Relaxed point defects in V2GaC (P63/mmc)

Each is one defect in a periodic cell, named by the atoms that it adds and removes. Nearby atoms may have rearranged, and its site needn't be the most stable one. Unless it was free, the lattice is the bulk crystal's, which may come from another functional.

One interstitial He atom (C18Ga18HeV36, net moment 0.6 μB), relaxed in r2SCAN with the lattice free:
73
Lattice="4.3961 7.6142 0 4.3961 -7.6142 0 0 0 -12.7926" pbc="T T T"
V 1.465 0.846 -11.792
V 4.397 -4.233 -11.714
V 2.929 -1.69 -11.714
V 5.861 -1.692 -11.694
V 4.394 0.846 -11.714
V 7.329 0.846 -11.714
V 2.93 3.382 -11.714
V 5.861 3.384 -11.687
V 4.398 5.924 -11.714
He 1.465 0.846 -10.069
Ga 4.042 -5.718 -9.563
Ga 2.987 -3.352 -9.594
Ga 5.861 -3.412 -9.595
Ga 1.465 -1.255 -9.563
Ga 4.372 -0.832 -9.595
Ga 7.351 -0.832 -9.595
Ga 5.861 1.627 -9.594
Ga 3.285 1.897 -9.563
Ga 4.34 4.262 -9.594
V 4.398 -4.225 -7.466
V 2.936 -1.693 -7.466
V 5.861 -1.692 -7.498
V 4.4 0.842 -7.466
V 7.323 0.842 -7.466
V 2.929 3.389 -7.466
V 5.861 3.384 -7.506
V 4.391 5.921 -7.466
V 1.465 0.846 -7.44
C 4.399 -2.536 -6.381
C 7.323 -2.536 -6.381
C 0 0 -6.374
C 2.931 0 -6.374
C 5.861 -0.004 -6.381
C 1.465 2.538 -6.374
C 4.401 2.541 -6.383
C 7.322 2.541 -6.383
C 5.861 5.07 -6.383
V 4.39 -5.919 -5.281
V 2.928 -3.386 -5.289
V 5.861 -3.381 -5.293
V 1.465 -0.853 -5.281
V 4.399 -0.848 -5.293
V 7.324 -0.848 -5.293
V 2.937 1.696 -5.281
V 5.861 1.695 -5.289
V 4.399 4.228 -5.289
Ga 4.394 -4.223 -3.198
Ga 2.936 -1.697 -3.198
Ga 5.861 -1.692 -3.197
Ga 1.465 0.846 -3.198
Ga 4.403 0.844 -3.198
Ga 7.32 0.844 -3.198
Ga 2.932 3.391 -3.198
Ga 5.861 3.384 -3.195
Ga 4.391 5.917 -3.198
V 4.385 -5.916 -1.118
V 2.932 -3.384 -1.103
V 5.861 -3.379 -1.104
V 1.465 -0.859 -1.118
V 4.401 -0.849 -1.104
V 7.322 -0.849 -1.104
V 2.942 1.699 -1.118
V 5.861 1.691 -1.103
V 4.395 4.231 -1.103
C 5.861 -5.072 -0.032
C 4.399 -2.536 -0.009
C 7.324 -2.536 -0.009
C 2.934 -0.002 -0.032
C 5.861 -0.004 -0.009
C 8.789 -0.002 -0.032
C 4.403 2.542 -0.011
C 7.32 2.542 -0.011
C 5.861 5.068 -0.011

One interstitial O atom (C18Ga18OV36), relaxed in r2SCAN with the lattice free:
73
Lattice="4.4009 7.6225 0 4.4009 -7.6225 0 0 0 -12.7276" pbc="T T T"
C 4.402 -2.541 -12.724
C 2.939 -0.005 -12.724
C 5.866 -0.005 -12.724
C 4.402 2.541 -12.72
C 2.939 5.076 -12.72
C 5.866 5.076 -12.72
V 4.402 -4.246 -11.655
V 1.462 0.847 -11.655
V 7.343 0.847 -11.655
V 2.939 -1.695 -11.632
V 5.866 -1.695 -11.632
V 4.402 0.839 -11.632
V 2.929 3.381 -11.64
V 5.876 3.381 -11.64
V 4.402 5.932 -11.64
Ga 4.402 -5.932 -9.553
Ga 2.946 -3.398 -9.553
Ga 5.858 -3.398 -9.553
Ga 4.402 -0.85 -9.553
Ga 1.469 -0.838 -9.553
Ga 7.336 -0.838 -9.553
Ga 2.925 1.684 -9.553
Ga 5.88 1.684 -9.553
Ga 4.402 4.231 -9.553
V 4.402 -4.246 -7.451
V 2.939 -1.695 -7.474
V 5.866 -1.695 -7.474
V 1.462 0.847 -7.451
V 4.402 0.839 -7.474
V 7.343 0.847 -7.451
V 2.929 3.381 -7.466
V 5.876 3.381 -7.466
V 4.402 5.932 -7.466
C 2.941 -5.088 -6.355
C 4.402 -2.541 -6.381
C 0.002 0.003 -6.355
C 2.939 -0.005 -6.381
C 5.866 -0.005 -6.381
C 1.463 2.534 -6.355
C 4.402 2.541 -6.386
C 2.939 5.076 -6.386
C 5.866 5.076 -6.386
V 2.93 -3.381 -5.295
V 5.875 -3.381 -5.295
V 1.475 -0.86 -5.295
V 4.402 -0.85 -5.274
V 7.33 -0.86 -5.295
V 2.947 1.69 -5.295
V 5.858 1.69 -5.295
V 4.402 4.231 -5.285
V 4.402 -5.932 -5.229
O 4.402 -5.932 -3.189
Ga 4.402 -3.946 -3.189
Ga 2.916 -1.709 -3.189
Ga 5.889 -1.709 -3.189
Ga 1.722 0.697 -3.189
Ga 7.083 0.697 -3.189
Ga 4.402 0.867 -3.189
Ga 2.926 3.379 -3.189
Ga 5.878 3.379 -3.189
Ga 4.402 5.936 -3.189
V 4.402 -5.932 -1.149
V 2.93 -3.381 -1.083
V 5.875 -3.381 -1.083
V 1.475 -0.86 -1.083
V 4.402 -0.85 -1.104
V 7.33 -0.86 -1.083
V 2.947 1.69 -1.083
V 5.858 1.69 -1.083
V 4.402 4.231 -1.094
C 2.941 -5.088 -0.023
C 0.002 0.003 -0.023
C 1.463 2.534 -0.023

One interstitial Cu atom (C18CuGa18V36), relaxed in r2SCAN with the lattice free:
73
Lattice="4.4069 7.633 0 4.4069 -7.633 0 0 0 -12.7711" pbc="T T T"
V 4.408 -4.194 -11.778
V 2.981 -1.721 -11.778
V 5.836 -1.721 -11.778
V 1.466 0.844 -11.686
V 4.408 0.841 -11.716
V 7.351 0.844 -11.686
V 2.934 3.394 -11.716
V 5.883 3.394 -11.716
V 4.408 5.941 -11.686
Ga 4.408 -5.472 -9.609
Ga 2.922 -3.404 -9.609
Ga 5.895 -3.404 -9.609
Ga 1.874 -1.082 -9.609
Ga 6.943 -1.082 -9.609
Ga 4.408 -0.829 -9.609
Cu 0.002 -0.001 -9.609
Ga 2.973 1.715 -9.609
Ga 5.844 1.715 -9.609
Ga 4.408 4.2 -9.609
V 1.466 0.844 -7.532
V 4.408 0.841 -7.502
V 7.351 0.844 -7.532
V 2.934 3.394 -7.502
V 5.883 3.394 -7.502
V 4.408 5.941 -7.532
V 4.408 -4.194 -7.44
V 2.981 -1.721 -7.44
V 5.836 -1.721 -7.44
C 0.002 -0.001 -6.423
C 2.935 0.004 -6.408
C 5.881 0.004 -6.408
C 1.473 2.537 -6.408
C 4.408 2.543 -6.416
C 7.344 2.537 -6.408
C 2.946 5.088 -6.408
C 5.871 5.088 -6.408
C 4.408 -2.545 -6.318
V 4.408 -5.948 -5.326
V 2.923 -3.403 -5.284
V 5.894 -3.403 -5.284
V 1.461 -0.844 -5.326
V 4.408 -0.83 -5.284
V 7.356 -0.844 -5.326
V 2.94 1.695 -5.321
V 5.877 1.695 -5.321
V 4.408 4.239 -5.321
Ga 4.408 -4.266 -3.223
Ga 2.918 -1.685 -3.223
Ga 5.898 -1.685 -3.223
Ga 1.465 0.844 -3.223
Ga 7.352 0.844 -3.223
Ga 4.408 0.867 -3.223
Ga 2.957 3.381 -3.223
Ga 5.86 3.381 -3.223
Ga 4.408 5.942 -3.223
V 2.923 -3.403 -1.163
V 5.894 -3.403 -1.163
V 4.408 -0.83 -1.163
V 4.408 -5.948 -1.121
V 1.461 -0.844 -1.121
V 7.356 -0.844 -1.121
V 2.94 1.695 -1.126
V 5.877 1.695 -1.126
V 4.408 4.239 -1.126
C 4.408 -2.545 -0.129
C 0.002 -0.001 -0.024
C 2.935 0.004 -0.039
C 5.881 0.004 -0.039
C 1.473 2.537 -0.039
C 4.408 2.543 -0.031
C 7.344 2.537 -0.039
C 2.946 5.088 -0.039
C 5.871 5.088 -0.039

One interstitial N atom (C18Ga18NV36), relaxed in r2SCAN with the lattice free:
73
Lattice="4.4033 7.6267 0 4.4033 -7.6267 0 0 0 -12.708" pbc="T T T"
C 4.405 -2.559 -12.701
C 2.938 -0.018 -12.701
C 5.872 -0.018 -12.701
C 4.405 2.528 -12.693
C 2.94 5.065 -12.693
C 5.87 5.065 -12.693
V 4.405 -4.274 -11.648
V 2.942 -1.71 -11.609
V 5.868 -1.71 -11.609
V 1.453 0.84 -11.648
V 4.405 0.825 -11.609
V 7.357 0.84 -11.648
V 2.934 3.37 -11.613
V 5.876 3.37 -11.613
V 4.405 5.919 -11.613
Ga 4.405 -5.949 -9.535
Ga 2.954 -3.42 -9.535
Ga 5.856 -3.42 -9.535
Ga 4.405 -0.865 -9.535
Ga 1.467 -0.844 -9.535
Ga 7.343 -0.844 -9.535
Ga 2.918 1.669 -9.535
Ga 5.892 1.669 -9.535
Ga 4.405 4.22 -9.535
V 2.942 -1.71 -7.461
V 5.868 -1.71 -7.461
V 4.405 0.825 -7.461
V 2.934 3.37 -7.457
V 5.876 3.37 -7.457
V 4.405 5.919 -7.457
V 4.405 -4.274 -7.422
V 1.453 0.84 -7.422
V 7.357 0.84 -7.422
C 4.405 -2.559 -6.369
C 2.938 -0.018 -6.369
C 5.872 -0.018 -6.369
C 4.405 2.528 -6.377
C 2.94 5.065 -6.377
C 5.87 5.065 -6.377
C 1.469 2.524 -6.329
C 7.341 2.524 -6.329
C 4.405 7.61 -6.329
V 2.93 -3.394 -5.286
V 5.879 -3.394 -5.286
V 1.478 -0.877 -5.286
V 4.405 -0.865 -5.269
V 7.332 -0.877 -5.286
V 2.952 1.677 -5.286
V 5.858 1.677 -5.286
V 4.405 4.22 -5.279
V 4.405 -5.949 -5.123
N 4.405 -5.949 -3.181
Ga 4.405 -3.98 -3.181
Ga 2.929 -1.717 -3.181
Ga 5.881 -1.717 -3.181
Ga 1.707 0.693 -3.181
Ga 7.103 0.693 -3.181
Ga 4.405 0.84 -3.181
Ga 2.943 3.376 -3.181
Ga 5.866 3.376 -3.181
Ga 4.405 5.907 -3.181
V 4.405 -5.949 -1.239
V 2.93 -3.394 -1.077
V 5.879 -3.394 -1.077
V 1.478 -0.877 -1.077
V 4.405 -0.865 -1.094
V 7.332 -0.877 -1.077
V 2.952 1.677 -1.077
V 5.858 1.677 -1.077
V 4.405 4.22 -1.084
C 1.468 2.524 -0.033
C 7.341 2.524 -0.033
C 4.405 7.61 -0.033

One interstitial S atom (C18Ga18SV36), relaxed in r2SCAN with the lattice free:
73
Lattice="4.4246 7.6636 0 4.4246 -7.6636 0 0 0 -12.7831" pbc="T T T"
C 4.426 -2.548 -12.765
C 2.96 -0.009 -12.765
C 5.892 -0.009 -12.765
C 1.488 2.558 -12.764
C 7.364 2.558 -12.764
C 4.426 7.647 -12.764
C 4.426 2.555 -12.748
C 2.955 5.103 -12.748
C 5.897 5.103 -12.748
V 4.426 -4.256 -11.683
V 2.959 -1.702 -11.675
V 5.893 -1.702 -11.675
V 1.481 0.845 -11.683
V 4.426 0.839 -11.675
V 7.371 0.845 -11.683
V 2.951 3.403 -11.665
V 5.901 3.403 -11.665
V 4.426 5.957 -11.665
Ga 4.426 -5.964 -9.592
Ga 2.963 -3.407 -9.592
Ga 5.89 -3.407 -9.592
Ga 4.426 -0.855 -9.592
Ga 1.484 -0.846 -9.592
Ga 7.368 -0.846 -9.592
Ga 2.948 1.688 -9.592
Ga 5.905 1.688 -9.592
Ga 4.426 4.254 -9.592
V 4.426 -4.256 -7.5
V 2.959 -1.702 -7.508
V 5.893 -1.702 -7.508
V 1.481 0.845 -7.5
V 4.426 0.839 -7.508
V 7.371 0.845 -7.5
V 2.951 3.403 -7.518
V 5.901 3.403 -7.518
V 4.426 5.957 -7.518
C 4.426 -2.548 -6.418
C 2.96 -0.008 -6.418
C 5.892 -0.008 -6.418
C 1.488 2.558 -6.42
C 4.426 2.555 -6.435
C 7.364 2.558 -6.42
C 2.955 5.103 -6.435
C 5.897 5.103 -6.435
C 4.426 7.647 -6.42
V 4.426 -5.964 -5.372
V 2.938 -3.395 -5.349
V 5.914 -3.395 -5.349
V 1.482 -0.874 -5.349
V 4.426 -0.855 -5.294
V 7.37 -0.874 -5.349
V 2.97 1.704 -5.349
V 5.882 1.704 -5.349
V 4.426 4.254 -5.335
S 4.426 -5.964 -3.2
Ga 4.426 -3.713 -3.2
Ga 2.86 -1.759 -3.2
Ga 5.992 -1.759 -3.2
Ga 1.951 0.574 -3.2
Ga 6.901 0.574 -3.2
Ga 4.426 0.953 -3.2
Ga 2.974 3.415 -3.2
Ga 5.879 3.415 -3.2
Ga 4.426 5.931 -3.2
V 2.938 -3.395 -1.051
V 5.914 -3.395 -1.051
V 1.482 -0.874 -1.051
V 4.426 -0.855 -1.106
V 7.37 -0.874 -1.051
V 2.97 1.704 -1.051
V 5.882 1.704 -1.051
V 4.426 4.254 -1.065
V 4.426 -5.964 -1.028

One interstitial F atom (C18FGa18V36), relaxed in r2SCAN with the lattice free:
73
Lattice="4.4038 7.6275 0 4.4038 -7.6275 0 0 0 -12.7554" pbc="T T T"
C 4.405 -2.538 -12.75
C 2.944 -0.007 -12.75
C 5.866 -0.007 -12.75
C 4.405 2.544 -12.747
C 2.942 5.079 -12.747
C 5.869 5.079 -12.747
V 4.405 -4.238 -11.663
V 2.94 -1.697 -11.66
V 5.871 -1.697 -11.66
V 1.472 0.842 -11.663
V 4.405 0.841 -11.66
V 7.339 0.842 -11.663
V 2.935 3.385 -11.665
V 5.876 3.385 -11.665
V 4.405 5.932 -11.665
Ga 4.405 -5.936 -9.574
Ga 2.94 -3.394 -9.574
Ga 5.871 -3.394 -9.574
Ga 4.405 -0.851 -9.574
Ga 1.47 -0.849 -9.574
Ga 7.34 -0.849 -9.574
Ga 2.936 1.69 -9.574
Ga 5.875 1.69 -9.574
Ga 4.405 4.234 -9.574
V 4.405 -4.238 -7.485
V 2.94 -1.697 -7.488
V 5.871 -1.697 -7.488
V 1.472 0.842 -7.485
V 4.405 0.841 -7.488
V 7.339 0.842 -7.485
V 2.935 3.385 -7.483
V 5.876 3.385 -7.483
V 4.405 5.932 -7.483
C 2.943 -5.092 -6.391
C 4.405 -2.538 -6.398
C 0.002 0.003 -6.391
C 2.944 -0.007 -6.398
C 5.866 -0.007 -6.398
C 1.464 2.536 -6.391
C 4.405 2.544 -6.401
C 2.942 5.079 -6.401
C 5.869 5.079 -6.401
V 4.405 -5.936 -5.324
V 2.934 -3.388 -5.313
V 5.877 -3.388 -5.313
V 1.472 -0.857 -5.313
V 4.405 -0.851 -5.277
V 7.339 -0.857 -5.313
V 2.944 1.692 -5.313
V 5.867 1.692 -5.313
V 4.405 4.234 -5.293
F 4.405 -5.936 -3.196
Ga 4.405 -3.82 -3.196
Ga 2.879 -1.732 -3.196
Ga 5.932 -1.732 -3.196
Ga 1.834 0.633 -3.196
Ga 6.976 0.633 -3.196
Ga 4.405 0.911 -3.196
Ga 2.913 3.372 -3.196
Ga 5.898 3.372 -3.196
Ga 4.405 5.957 -3.196
V 4.405 -5.936 -1.068
V 2.934 -3.388 -1.079
V 5.877 -3.388 -1.079
V 1.472 -0.857 -1.079
V 4.405 -0.851 -1.115
V 7.339 -0.857 -1.079
V 2.944 1.692 -1.079
V 5.867 1.692 -1.079
V 4.405 4.234 -1.099
C 2.943 -5.092 -0.001
C 0.002 0.003 -0.001
C 1.464 2.536 -0.001

One interstitial H atom (C18Ga18HV36), relaxed in r2SCAN with the lattice free:
73
Lattice="4.377 7.5812 0 4.377 -7.5812 0 0 0 -12.7872" pbc="T T T"
C 4.379 2.526 -12.783
C 0.002 -0.001 -12.699
V 4.379 -4.212 -11.696
V 2.921 -1.686 -11.696
V 5.836 -1.686 -11.696
V 1.471 0.847 -11.675
V 4.379 0.839 -11.688
V 7.286 0.847 -11.675
V 2.918 3.369 -11.688
V 5.839 3.369 -11.688
V 4.379 5.883 -11.675
Ga 4.379 -5.892 -9.59
Ga 2.924 -3.368 -9.596
Ga 5.834 -3.368 -9.596
Ga 1.466 -0.846 -9.59
Ga 4.379 -0.848 -9.596
Ga 7.291 -0.846 -9.59
Ga 2.922 1.685 -9.592
Ga 5.836 1.685 -9.592
Ga 4.379 4.208 -9.592
V 4.379 -4.21 -7.495
V 2.922 -1.687 -7.495
V 5.835 -1.687 -7.495
V 1.459 0.84 -7.496
V 4.379 0.836 -7.505
V 7.298 0.84 -7.496
V 2.915 3.371 -7.505
V 5.842 3.371 -7.505
V 4.379 5.897 -7.496
C 2.921 -5.055 -6.399
C 1.462 -2.527 -6.399
C 4.379 -2.528 -6.391
C 0.002 -0.001 -6.394
C 2.919 -0.003 -6.399
C 5.838 -0.003 -6.399
C 1.459 2.526 -6.399
C 4.379 2.526 -6.424
C 2.919 5.054 -6.399
V 4.379 -5.9 -5.293
V 2.918 -3.371 -5.294
V 5.839 -3.371 -5.294
V 1.459 -0.842 -5.293
V 4.379 -0.842 -5.294
V 7.298 -0.842 -5.293
V 2.932 1.691 -5.316
V 5.825 1.691 -5.316
V 4.379 4.196 -5.316
Ga 4.379 -4.218 -3.196
Ga 2.915 -1.683 -3.196
Ga 5.842 -1.683 -3.196
Ga 4.379 0.842 -3.201
Ga 1.542 0.888 -3.235
Ga 7.216 0.888 -3.235
Ga 2.92 3.368 -3.201
Ga 5.837 3.368 -3.201
Ga 4.379 5.802 -3.235
H 0.002 -0.001 -2.042
V 4.379 -5.931 -1.107
V 2.918 -3.372 -1.104
V 5.84 -3.372 -1.104
V 1.432 -0.827 -1.107
V 4.379 -0.841 -1.104
V 7.325 -0.827 -1.107
V 2.921 1.684 -1.096
V 5.836 1.684 -1.096
V 4.379 4.209 -1.096
C 2.92 -5.057 -0.004
C 1.459 -2.527 -0.004
C 4.379 -2.528 -0.009
C 2.918 -0.001 -0.004
C 5.839 -0.001 -0.004
C 1.46 2.524 -0.004
C 2.921 5.054 -0.004

One interstitial P atom (C18Ga18PV36), relaxed in r2SCAN with the lattice free:
73
Lattice="4.4225 7.66 0 4.4225 -7.66 0 0 -0.0001 -12.6852" pbc="T T T"
C 2.969 -5.105 -12.681
C 7.367 -2.529 -12.681
C 2.937 -0.008 -12.681
C 4.424 2.559 -12.599
V 4.432 -4.253 -11.615
V 2.943 -1.702 -11.615
V 5.897 -1.688 -11.615
V 1.463 0.847 -11.619
V 4.424 0.837 -11.566
V 7.387 0.851 -11.619
V 2.933 3.421 -11.566
V 5.916 3.42 -11.566
V 4.422 5.979 -11.619
Ga 4.428 -5.957 -9.518
Ga 2.978 -3.39 -9.518
Ga 5.877 -3.379 -9.518
Ga 4.417 -0.873 -9.518
Ga 1.469 -0.846 -9.518
Ga 7.375 -0.839 -9.518
Ga 2.923 1.693 -9.518
Ga 5.925 1.692 -9.518
Ga 4.424 4.293 -9.518
V 4.424 0.837 -7.47
V 2.933 3.421 -7.47
V 5.916 3.42 -7.47
V 4.432 -4.253 -7.421
V 2.943 -1.702 -7.421
V 5.897 -1.688 -7.421
V 1.463 0.847 -7.418
V 7.387 0.851 -7.418
V 4.422 5.979 -7.418
C 2.969 -5.105 -6.356
C 7.367 -2.529 -6.356
C 2.937 -0.008 -6.356
C 4.424 2.559 -6.437
C 4.424 -7.654 -6.336
C 1.472 -2.544 -6.342
C 4.424 -2.548 -6.339
C 5.904 0.008 -6.342
C 1.475 2.554 -6.342
V 2.944 -3.413 -5.266
V 5.913 -3.396 -5.266
V 4.415 -0.834 -5.266
V 2.988 1.711 -5.336
V 5.876 1.74 -5.336
V 4.408 4.227 -5.336
V 4.433 -5.978 -5.187
V 1.449 -0.84 -5.187
V 7.39 -0.825 -5.187
P 4.424 -7.654 -3.176
Ga 4.503 -4.131 -3.176
Ga 3.014 -1.824 -3.176
Ga 5.756 -1.688 -3.176
Ga 2.17 0.727 -3.176
Ga 4.676 0.844 -3.176
Ga 7.137 1.523 -3.176
Ga 2.813 3.199 -3.176
Ga 5.784 3.635 -3.176
Ga 3.964 5.427 -3.176
V 4.433 -5.977 -1.164
V 1.449 -0.84 -1.164
V 7.39 -0.825 -1.164
V 2.944 -3.413 -1.085
V 5.913 -3.396 -1.085
V 4.415 -0.834 -1.085
V 2.988 1.711 -1.015
V 5.876 1.74 -1.015
V 4.408 4.227 -1.015
C 4.424 -7.654 -0.015
C 1.472 -2.544 -0.009
C 4.424 -2.547 -0.012
C 5.904 0.008 -0.009
C 1.475 2.554 -0.009

One interstitial Zn atom (C18Ga18V36Zn), relaxed in r2SCAN with the lattice free:
73
Lattice="4.4104 7.639 0 4.4104 -7.639 0 0 0 -12.779" pbc="T T T"
V 2.977 -1.674 -11.787
V 1.518 0.801 -11.787
V 4.391 0.827 -11.787
V 4.432 -4.26 -11.702
V 5.887 -1.715 -11.717
V 7.372 0.834 -11.702
V 2.971 3.367 -11.717
V 5.903 3.38 -11.702
V 4.438 5.941 -11.717
Ga 4.643 -6.61 -9.611
Zn 2.962 -5.108 -9.611
Ga 6.02 -3.453 -9.611
Ga 3.422 -2.901 -9.611
Ga 1.607 -1.07 -9.611
Ga 7.277 -0.944 -9.611
Ga 4.553 -0.661 -9.611
Ga 2.726 1.685 -9.611
Ga 5.231 1.827 -9.611
Ga 4.41 4.352 -9.611
V 4.432 -4.26 -7.52
V 5.887 -1.715 -7.505
V 7.372 0.834 -7.52
V 2.971 3.367 -7.505
V 5.903 3.38 -7.52
V 4.438 5.941 -7.505
V 2.977 -1.674 -7.435
V 1.518 0.801 -7.435
V 4.391 0.827 -7.435
C 2.962 -5.108 -6.413
C 1.493 -2.559 -6.407
C 4.438 -2.573 -6.391
C 0.009 -0.014 -6.391
C 5.9 -0.015 -6.407
C 1.493 2.529 -6.407
C 4.439 2.542 -6.391
C 2.962 5.078 -6.422
C 2.962 -0.015 -6.323
V 4.422 -5.951 -5.317
V 2.962 -3.421 -5.317
V 5.909 -3.415 -5.321
V 1.475 -0.871 -5.282
V 4.447 -0.875 -5.282
V 7.365 -0.868 -5.321
V 2.964 1.701 -5.282
V 5.912 1.688 -5.317
V 4.433 4.237 -5.321
Ga 4.433 -4.263 -3.221
Ga 2.962 -1.736 -3.221
Ga 5.917 -1.73 -3.221
Ga 1.472 0.845 -3.221
Ga 4.452 0.845 -3.221
Ga 7.369 0.835 -3.221
Ga 2.969 3.402 -3.221
Ga 5.905 3.382 -3.221
Ga 4.41 5.922 -3.221
V 1.475 -0.871 -1.161
V 4.447 -0.875 -1.161
V 2.964 1.701 -1.161
V 4.422 -5.951 -1.126
V 2.962 -3.421 -1.126
V 5.909 -3.415 -1.122
V 7.365 -0.868 -1.122
V 5.912 1.688 -1.126
V 4.433 4.237 -1.122
C 4.438 -2.573 -0.052
C 0.009 -0.014 -0.052
C 2.962 -0.015 -0.12
C 4.439 2.542 -0.052
C 2.962 -5.108 -0.03
C 1.493 -2.559 -0.036
C 5.9 -0.015 -0.036
C 1.493 2.529 -0.036
C 2.962 5.078 -0.021
